Relaxed structures: NaSbO3/PbZr0.25Ge0.75O3 on CaZr0.5Ge0.5O3(001)

Each layer is strained to the substrate's lattice, and an alloy is one ordered cell. In a superlattice, the layers' middles were held while the interfaces relaxed.

Bulk PbZr0.25Ge0.75O3, strained in its (001) plane, started from a⁻a⁻c⁺ tilts (PbZr0.25Ge0.75O3), relaxed in r2SCAN:
{"group": "P-1", "cell": {"a": 5.471, "b": 5.471, "c": 7.956, "alpha": 90.0, "beta": 90.0, "gamma": 90.0}, "sites": [["Ge", "1b", 0, 0, 0.5], ["Ge", "1e", 0.5, 0.5, 0], ["Ge", "1h", 0.5, 0.5, 0.5], ["O", "2i", 0.0003, 0.9999, 0.2659], ["O", "2i", 0.2337, 0.7345, 0.5002], ["O", "2i", 0.2515, 0.2759, 0.9999], ["O", "2i", 0.2655, 0.2337, 0.5001], ["O", "2i", 0.2759, 0.7485, 0.9999], ["O", "2i", 0.4995, 0.5001, 0.2618], ["Pb", "2i", 0.0003, 0.5, 0.2617], ["Pb", "2i", 0.4999, 0, 0.7383], ["Zr", "1a", 0, 0, 0]]}

Bulk PbZr0.25Ge0.75O3, strained in its (001) plane, started from a⁻a⁻c⁻ tilts (PbZr0.25Ge0.75O3), relaxed in r2SCAN:
{"group": "P-1", "cell": {"a": 5.471, "b": 5.471, "c": 7.956, "alpha": 90.0, "beta": 90.01, "gamma": 90.0}, "sites": [["Ge", "1b", 0, 0, 0.5], ["Ge", "1e", 0.5, 0.5, 0], ["Ge", "1h", 0.5, 0.5, 0.5], ["O", "2i", 0.0005, 0.9998, 0.2659], ["O", "2i", 0.2336, 0.7345, 0.5004], ["O", "2i", 0.2514, 0.276, 0.9998], ["O", "2i", 0.2655, 0.2336, 0.5002], ["O", "2i", 0.276, 0.7486, 0.9997], ["O", "2i", 0.4991, 0.5002, 0.2618], ["Pb", "2i", 0.0005, 0.5, 0.2617], ["Pb", "2i", 0.4998, 0.0001, 0.7383], ["Zr", "1a", 0, 0, 0]]}

A superlattice of the two layers (10 Ge, 11 Na, 72 O, 13 Pb, 11 Sb and 3 Zr atoms), relaxed in r2SCAN:
120
Lattice="5.471 0 0 0 5.471 0 -0.0012 0.0008 46.9144" pbc="T T T"
Sb 5.462 0.016 0.022
Ge 2.708 2.737 0.059
O 3.971 4.189 0.149
O 4.154 1.513 0.161
Na 5.464 2.67 1.83
Na 2.73 5.379 1.834
O 0.412 0.073 1.916
O 2.333 2.802 1.868
O 3.846 1.116 3.489
O 4.353 3.861 3.487
Sb 5.455 0.005 3.837
Sb 2.737 2.739 3.795
O 1.12 1.602 4.138
O 1.601 4.336 4.135
Na 2.688 0.197 5.723
O 3.2 2.617 5.732
Na 0.037 2.926 5.727
O 4.99 5.349 5.748
O 1.132 1.595 7.313
O 1.604 4.33 7.313
Sb 0 0 7.658
Sb 2.735 2.736 7.658
O 3.867 1.141 8.002
O 4.339 3.876 8.002
O 0.482 0.122 9.572
Na 5.43 2.539 9.572
O 2.254 2.858 9.572
Na 2.776 5.274 9.572
O 3.867 1.141 11.142
O 4.339 3.876 11.142
Sb 0 0 11.486
Sb 2.736 2.736 11.486
O 1.132 1.595 11.831
O 1.604 4.33 11.831
Na 2.695 0.197 13.401
O 3.217 2.613 13.401
Na 0.041 2.932 13.401
O 4.989 5.349 13.401
O 1.135 1.596 14.952
O 1.609 4.333 14.983
Sb 0 0.005 15.297
Sb 2.74 2.732 15.308
O 3.869 1.138 15.647
O 4.344 3.878 15.654
O 0.468 0.163 17.2
Na 5.451 2.557 17.212
O 2.28 2.811 17.219
Na 2.768 5.268 17.207
O 4.344 3.873 18.787
O 3.845 1.108 18.857
Sb 2.739 2.726 19.143
Sb 0.009 5.466 19.095
O 1.635 4.364 19.311
O 1.104 1.629 19.46
O 5.254 5.363 21.032
O 3.071 2.79 21.078
Pb 2.747 0.01 21.249
Na 0.008 2.788 21.284
O 1.428 1.479 22.991
O 1.464 4.046 23.014
Zr 0.011 0.011 23.11
Ge 2.756 2.744 23.119
O 4.025 1.434 23.206
O 4.038 4.042 23.243
O 0.063 0.013 25.213
Pb 0.01 2.737 25.168
O 2.625 2.734 25.17
Pb 2.773 5.456 25.191
O 4.073 1.345 27.019
O 4.121 4.085 27.006
Ge 0.011 0.004 27.058
O 1.333 1.398 27.119
Ge 2.718 2.732 27.06
O 1.389 4.135 27.106
O 2.789 2.748 28.95
Pb 5.437 2.735 28.938
Pb 2.733 5.462 28.941
O 5.427 5.469 28.909
Zr 0 0 31.003
O 1.509 1.376 31.002
O 4.095 1.51 31.004
Ge 2.735 2.736 31.003
O 1.375 3.962 31.002
O 3.961 4.096 31.004
O 0.001 0.001 33.118
Pb 2.735 0 33.085
Pb 0.001 2.736 33.085
O 2.732 2.736 33.085
Ge -0.001 0 34.981
O 4.018 1.279 34.98
O 1.278 1.453 34.982
Ge 2.735 2.736 34.981
O 4.192 4.019 34.979
O 1.452 4.193 34.982
O 5.469 0 36.844
Pb 2.734 0.001 36.877
O 2.738 2.736 36.876
Pb 5.469 2.736 36.877
O 1.49 1.395 38.938
Ge 2.735 2.73 38.884
O 1.387 3.97 38.939
Zr 0.001 0.001 38.983
O 4.075 1.497 38.968
O 3.964 4.082 38.978
O 0.051 0.005 41.092
Pb 0.078 2.712 41.091
O 2.616 2.786 41.134
Pb 2.756 5.379 41.091
O 4.074 1.329 42.899
O 4.125 4.103 42.904
Ge 5.456 0.002 42.975
Ge 2.759 2.711 42.995
O 1.3 1.409 43.053
O 1.365 4.166 43.064
O 5.314 0.025 44.924
Pb 0.018 2.724 44.892
O 2.863 2.769 44.895
Pb 2.71 5.417 44.894
O 1.455 1.347 46.675
O 1.315 4.027 46.676
